Relaxed structures: P6/mmm YCu5(10-10) on I4/mcm Hf2Ge(101)

4 cells of YCu5(10-10) on 3 of Hf2Ge(101), with [1-21-3] along [010]; the film is strained by +3.8% and −0.1% in the plane and −1.6% along its normal. The learned potential PET-MAD placed the film on the substrate, for up to three pairs of terminations. DFT then relaxed up to 6 Å on each side of the interface, with the rest of the substrate held and the rest of the film rigid, and the same atoms of each slab alone.

The interface (60 Cu, 18 Ge, 36 Hf and 12 Y atoms), relaxed in r2SCAN+rVV10:
126
Lattice="-4.0476 5.1824 0 -7.9293 -10.3648 0 0 0 38.4" pbc="T T F"
Hf -7.463 -7.228 7.595
Hf -6.169 -2.045 7.595
Hf -4.875 3.137 7.595
Ge -11.548 -4.749 7.659
Ge -6.207 -4.749 7.659
Ge -4.913 0.433 7.659
Hf -8.921 -4.073 8.317
Hf -3.58 -4.073 8.317
Hf -2.286 1.109 8.317
Hf -10.122 -6.609 9.456
Hf -8.828 -1.426 9.456
Hf -3.487 -1.426 9.456
Ge -7.431 -5.786 9.91
Ge -6.137 -0.603 9.91
Ge -0.796 -0.604 9.91
Hf -7.313 -8.578 10.259
Hf -6.019 -3.396 10.259
Hf -4.726 1.787 10.259
Hf -8.862 -4.047 11.561
Hf -3.521 -4.047 11.561
Hf -2.227 1.135 11.561
Ge -8.742 -6.829 11.934
Ge -7.448 -1.647 11.934
Ge -2.106 -1.647 11.934
Hf -6.071 -6.036 12.335
Hf -4.777 -0.854 12.335
Hf -3.483 4.329 12.335
Hf -7.347 -8.629 13.613
Hf -6.078 -3.44 13.609
Hf -4.782 1.745 13.586
Ge -3.424 -2.656 13.996
Ge -2.11 2.524 13.986
Ge -8.74 -2.67 14.051
Hf -8.603 -5.462 14.404
Hf -1.978 -0.261 14.367
Hf -7.354 -0.249 14.383
Hf -4.846 -0.88 15.637
Hf -3.518 4.285 15.674
Hf -6.098 -6.098 15.766
Ge -3.41 1.495 16
Ge -10.005 -3.702 16.111
Ge -4.745 -3.636 16.051
Hf -8.635 -8.154 16.381
Hf -6.073 2.326 16.395
Hf -7.376 -2.88 16.55
Hf -8.696 -5.651 17.64
Hf -7.347 -0.103 17.638
Hf -1.99 -0.255 17.674
Ge -4.694 0.467 18.091
Ge -11.312 -4.789 18.268
Ge -6.056 -4.754 18.332
Hf -4.662 -2.19 18.444
Hf -3.401 2.808 18.408
Hf -9.716 -2.365 18.574
Cu -8.946 -8.426 19.197
Cu -2.072 -2.527 19.217
Cu -8.137 -4.453 19.761
Cu -7.219 -1.324 19.773
Cu -0.621 -0.58 20.226
Cu -3.003 0.163 20.164
Cu -9.908 -6.291 20.311
Cu -3.809 -3.979 20.327
Cu -7.571 -6.83 20.353
Cu -5.523 0.529 20.355
Cu -6.243 -3.293 20.477
Cu -10.703 -4.04 20.711
Cu -5.54 -5.579 20.852
Cu -3.774 2.375 21.03
Cu -8.685 -2.62 21.07
Cu -4.587 -1.631 21.097
Y -9.161 -8.68 22.292
Y -2.13 -2.19 22.311
Cu -6.413 -7.365 22.445
Cu -11.226 -5.99 22.378
Cu -4.161 0.388 22.426
Y -8.155 -4.915 22.537
Cu -5.058 -3.603 22.48
Y -7.057 -0.825 22.513
Cu -5.62 -5.488 23.844
Cu -10.694 -4.145 23.843
Cu -4.614 -1.583 23.825
Cu -3.694 2.349 23.789
Cu -7.39 -7.067 24.563
Cu -9.899 -6.419 24.562
Cu -3.911 -3.828 24.562
Cu -6.42 -3.18 24.563
Cu -8.929 -2.532 24.562
Cu -2.941 0.059 24.562
Cu -5.45 0.706 24.563
Cu -4.479 4.593 24.563
Cu -9.132 -8.688 25.29
Cu -8.161 -4.801 25.29
Cu -2.173 -2.21 25.29
Cu -7.191 -0.914 25.29
Cu -8.645 -6.743 26.666
Y -5.651 -5.442 26.664
Y -10.668 -4.146 26.664
Cu -7.675 -2.857 26.666
Y -4.68 -1.555 26.664
Cu -1.686 -0.265 26.666
Cu -6.704 1.03 26.666
Y -3.71 2.332 26.664
Cu -9.133 -8.686 28.038
Cu -8.162 -4.799 28.038
Cu -2.174 -2.208 28.038
Cu -7.192 -0.913 28.038
Cu -7.402 -7.063 28.796
Cu -9.887 -6.422 28.797
Cu -3.899 -3.831 28.797
Cu -6.432 -3.176 28.796
Cu -8.917 -2.535 28.797
Cu -2.929 0.056 28.797
Cu -5.461 0.711 28.796
Cu -4.491 4.598 28.796
Cu -5.648 -5.449 29.498
Cu -10.666 -4.153 29.498
Cu -4.678 -1.562 29.498
Cu -3.707 2.325 29.498
Y -9.126 -8.687 30.787
Y -8.155 -4.8 30.787
Y -2.167 -2.209 30.787
Y -7.185 -0.914 30.787
Cu -6.143 -7.388 30.855
Cu -11.161 -6.093 30.855
Cu -5.173 -3.502 30.855
Cu -4.202 0.385 30.855

The strained slab of P6/mmm YCu5(10-10) alone (60 Cu and 12 Y atoms), relaxed in r2SCAN+rVV10:
72
Lattice="-4.0476 5.1824 0 -7.9293 -10.3648 0 0 0 25.6" pbc="T T F"
Cu -9.148 -8.678 7.266
Cu -8.181 -4.789 7.266
Cu -2.192 -2.198 7.266
Cu -7.208 -0.903 7.266
Cu -7.469 -7.041 7.936
Cu -9.858 -6.426 7.936
Cu -3.87 -3.834 7.937
Cu -6.499 -3.155 7.937
Cu -8.888 -2.538 7.937
Cu -0.51 -0.564 7.937
Cu -2.899 0.053 7.937
Cu -5.529 0.733 7.937
Cu -5.669 -5.438 8.399
Cu -10.686 -4.143 8.395
Cu -4.699 -1.551 8.397
Cu -3.728 2.336 8.399
Y -9.146 -8.677 9.94
Cu -6.156 -7.382 9.941
Cu -11.172 -6.085 9.941
Y -8.177 -4.791 9.94
Cu -5.184 -3.494 9.941
Y -2.189 -2.198 9.94
Y -7.206 -0.903 9.94
Cu -4.214 0.392 9.941
Cu -5.668 -5.438 11.348
Cu -10.686 -4.142 11.349
Cu -4.698 -1.551 11.349
Cu -3.727 2.336 11.348
Cu -7.408 -7.057 12.062
Cu -9.917 -6.409 12.061
Cu -3.929 -3.818 12.061
Cu -6.438 -3.17 12.062
Cu -8.947 -2.522 12.061
Cu -0.449 -0.579 12.062
Cu -2.958 0.069 12.061
Cu -5.467 0.717 12.062
Cu -9.149 -8.678 12.789
Cu -8.179 -4.791 12.789
Cu -2.19 -2.2 12.789
Cu -7.208 -0.904 12.789
Cu -8.662 -6.733 14.165
Y -5.668 -5.432 14.162
Y -10.686 -4.136 14.162
Cu -7.692 -2.846 14.165
Y -4.698 -1.545 14.162
Cu -1.704 -0.255 14.165
Cu -6.722 1.04 14.165
Y -3.727 2.342 14.162
Cu -9.15 -8.676 15.537
Cu -8.18 -4.789 15.537
Cu -2.191 -2.198 15.537
Cu -7.209 -0.903 15.537
Cu -7.42 -7.053 16.294
Cu -9.905 -6.412 16.295
Cu -3.917 -3.821 16.295
Cu -6.449 -3.166 16.294
Cu -8.935 -2.525 16.295
Cu -0.461 -0.575 16.294
Cu -2.946 0.066 16.295
Cu -5.479 0.721 16.294
Cu -5.665 -5.439 16.997
Cu -10.684 -4.143 16.997
Cu -4.695 -1.552 16.997
Cu -3.725 2.335 16.997
Y -9.143 -8.677 18.286
Y -8.173 -4.79 18.286
Y -2.184 -2.199 18.286
Y -7.202 -0.904 18.286
Cu -6.161 -7.378 18.353
Cu -11.179 -6.083 18.353
Cu -5.19 -3.492 18.353
Cu -4.22 0.395 18.353

The interface (60 Cu, 18 Ge, 36 Hf and 12 Y atoms), relaxed in r2SCAN+rVV10:
126
Lattice="-4.0476 5.1824 0 -7.9293 -10.3648 0 0 0 38.4" pbc="T T F"
Hf -7.463 -7.228 7.234
Hf -6.169 -2.045 7.234
Hf -4.875 3.137 7.234
Ge -11.548 -4.749 7.298
Ge -6.207 -4.749 7.298
Ge -4.913 0.433 7.298
Hf -8.921 -4.073 7.956
Hf -3.58 -4.073 7.956
Hf -2.286 1.109 7.956
Hf -10.122 -6.609 9.095
Hf -8.828 -1.426 9.095
Hf -3.487 -1.426 9.095
Ge -7.431 -5.786 9.549
Ge -6.137 -0.603 9.549
Ge -0.796 -0.604 9.549
Hf -7.313 -8.578 9.898
Hf -6.019 -3.396 9.898
Hf -4.726 1.787 9.898
Hf -8.862 -4.047 11.2
Hf -3.521 -4.047 11.2
Hf -2.227 1.135 11.2
Ge -8.742 -6.829 11.573
Ge -7.448 -1.647 11.573
Ge -2.106 -1.647 11.573
Hf -6.071 -6.036 11.974
Hf -4.777 -0.854 11.974
Hf -3.483 4.329 11.974
Hf -7.369 -8.618 13.242
Hf -6.064 -3.449 13.243
Hf -4.783 1.749 13.23
Ge -2.125 2.536 13.649
Ge -8.743 -2.672 13.654
Ge -3.401 -2.668 13.656
Hf -8.613 -5.447 14.02
Hf -7.324 -0.269 14.018
Hf -2.003 -0.237 14.012
Hf -6.099 -6.098 15.318
Hf -4.814 -0.896 15.311
Hf -3.553 4.325 15.314
Ge -10.056 -3.695 15.675
Ge -4.686 -3.716 15.695
Ge -3.461 1.556 15.671
Hf -8.674 -8.034 16.094
Hf -7.35 -2.961 16.104
Hf -6.096 2.328 16.151
Hf -2.09 -0.157 17.241
Hf -7.39 -0.379 17.269
Hf -8.689 -5.443 17.354
Ge -6.007 -4.832 17.837
Ge -11.526 -4.681 17.877
Ge -4.789 0.501 17.861
Hf -9.803 -2.408 18.05
Hf -4.533 -2.23 18.001
Hf -3.224 3.001 18.037
Y -8.472 -7.82 19.845
Cu -10.074 -5.011 19.765
Cu -5.131 -5.931 19.948
Y -7.274 -3.356 19.938
Cu -3.367 1.168 19.899
Y -1.547 -1.215 20.16
Y -6.428 0.364 20.252
Cu -4.315 -2.386 20.425
Cu -9.88 -2.946 21.159
Cu -2.931 3.405 21.163
Cu -4.926 -4.248 21.673
Cu -3.937 -0.43 21.657
Cu -6.621 -5.943 22.043
Cu -9.107 -5.29 21.996
Cu -11.547 -4.667 22.036
Cu -2.121 1.175 22.082
Cu -4.605 1.864 22.144
Cu -8.186 -1.359 22.166
Cu -5.684 -2.006 22.324
Cu -3.082 -2.685 22.402
Cu -8.314 -7.567 22.748
Cu -7.389 -3.683 22.835
Cu -1.309 -1.048 22.924
Cu -6.372 0.235 23.016
Cu -7.875 -5.625 24.214
Y -9.883 -3.041 24.195
Cu -0.853 0.908 24.24
Y -2.848 3.485 24.206
Cu -6.985 -1.724 24.305
Cu -5.781 2.171 24.329
Y -4.88 -4.344 24.361
Y -3.839 -0.388 24.363
Cu -8.316 -7.547 25.675
Cu -7.345 -3.66 25.675
Cu -1.357 -1.069 25.675
Cu -6.375 0.226 25.675
Cu -7.546 -9.813 26.402
Cu -6.575 -5.926 26.402
Cu -9.084 -5.279 26.404
Cu -3.096 -2.688 26.404
Cu -5.605 -2.039 26.402
Cu -8.114 -1.392 26.404
Cu -2.125 1.199 26.404
Cu -4.634 1.847 26.402
Cu -4.839 -4.307 27.109
Cu -9.857 -3.011 27.109
Cu -3.869 -0.42 27.109
Cu -2.898 3.467 27.109
Y -8.317 -7.545 28.517
Cu -5.322 -6.25 28.509
Cu -10.339 -4.955 28.509
Y -7.347 -3.658 28.517
Cu -4.351 -2.363 28.509
Y -1.358 -1.067 28.517
Y -6.377 0.229 28.517
Cu -3.381 1.523 28.509
Cu -4.838 -4.307 30.038
Cu -9.856 -3.012 30.038
Cu -3.868 -0.42 30.038
Cu -2.897 3.466 30.038
Cu -7.616 -9.796 30.513
Cu -6.646 -5.909 30.513
Cu -9.019 -5.298 30.513
Cu -3.03 -2.707 30.513
Cu -5.675 -2.022 30.513
Cu -8.048 -1.411 30.513
Cu -2.06 1.18 30.513
Cu -4.705 1.865 30.513
Cu -8.319 -7.547 31.213
Cu -7.349 -3.66 31.213
Cu -1.36 -1.069 31.213
Cu -6.378 0.227 31.213

The strained slab of P6/mmm YCu5(10-10) alone (60 Cu and 12 Y atoms), relaxed in r2SCAN+rVV10:
72
Lattice="-4.0476 5.1824 0 -7.9293 -10.3648 0 0 0 25.6" pbc="T T F"
Cu -5.336 -6.233 7.221
Cu -10.349 -4.938 7.221
Cu -4.358 -2.347 7.221
Cu -3.393 1.54 7.221
Y -8.319 -7.532 7.29
Y -7.35 -3.647 7.29
Y -1.362 -1.054 7.29
Y -6.379 0.245 7.29
Cu -4.841 -4.291 8.593
Cu -9.859 -2.996 8.595
Cu -3.871 -0.405 8.594
Cu -2.901 3.482 8.592
Cu -7.578 -9.794 9.279
Cu -6.607 -5.907 9.281
Cu -9.067 -5.268 9.277
Cu -3.079 -2.676 9.278
Cu -5.638 -2.02 9.277
Cu -8.096 -1.38 9.275
Cu -2.107 1.211 9.276
Cu -4.667 1.867 9.28
Cu -8.323 -7.53 10.052
Cu -7.354 -3.643 10.051
Cu -1.365 -1.052 10.051
Cu -6.382 0.243 10.052
Cu -7.839 -5.587 11.428
Y -4.844 -4.292 11.443
Y -9.862 -2.997 11.444
Cu -6.868 -1.7 11.428
Y -3.873 -0.406 11.444
Cu -0.88 0.891 11.428
Cu -5.897 2.186 11.428
Y -2.903 3.481 11.443
Cu -8.323 -7.531 12.814
Cu -7.353 -3.644 12.814
Cu -1.364 -1.053 12.814
Cu -6.382 0.243 12.814
Cu -7.553 -9.797 13.542
Cu -6.583 -5.91 13.542
Cu -9.092 -5.263 13.543
Cu -3.103 -2.672 13.543
Cu -5.612 -2.023 13.542
Cu -8.121 -1.376 13.543
Cu -2.133 1.215 13.543
Cu -4.642 1.864 13.542
Cu -4.847 -4.291 14.248
Cu -9.865 -2.995 14.248
Cu -3.876 -0.404 14.248
Cu -2.906 3.483 14.248
Cu -5.329 -6.234 15.648
Cu -10.347 -4.938 15.648
Cu -4.359 -2.347 15.648
Cu -3.388 1.54 15.648
Y -8.325 -7.529 15.656
Y -7.354 -3.642 15.656
Y -1.366 -1.051 15.656
Y -6.384 0.245 15.656
Cu -4.846 -4.291 17.177
Cu -9.864 -2.995 17.177
Cu -3.875 -0.404 17.177
Cu -2.905 3.483 17.177
Cu -7.624 -9.78 17.652
Cu -6.653 -5.893 17.652
Cu -9.026 -5.282 17.653
Cu -3.038 -2.691 17.653
Cu -5.683 -2.006 17.652
Cu -8.056 -1.395 17.653
Cu -2.067 1.196 17.653
Cu -4.712 1.881 17.652
Cu -8.327 -7.531 18.352
Cu -7.356 -3.644 18.352
Cu -1.368 -1.053 18.352
Cu -6.386 0.243 18.352
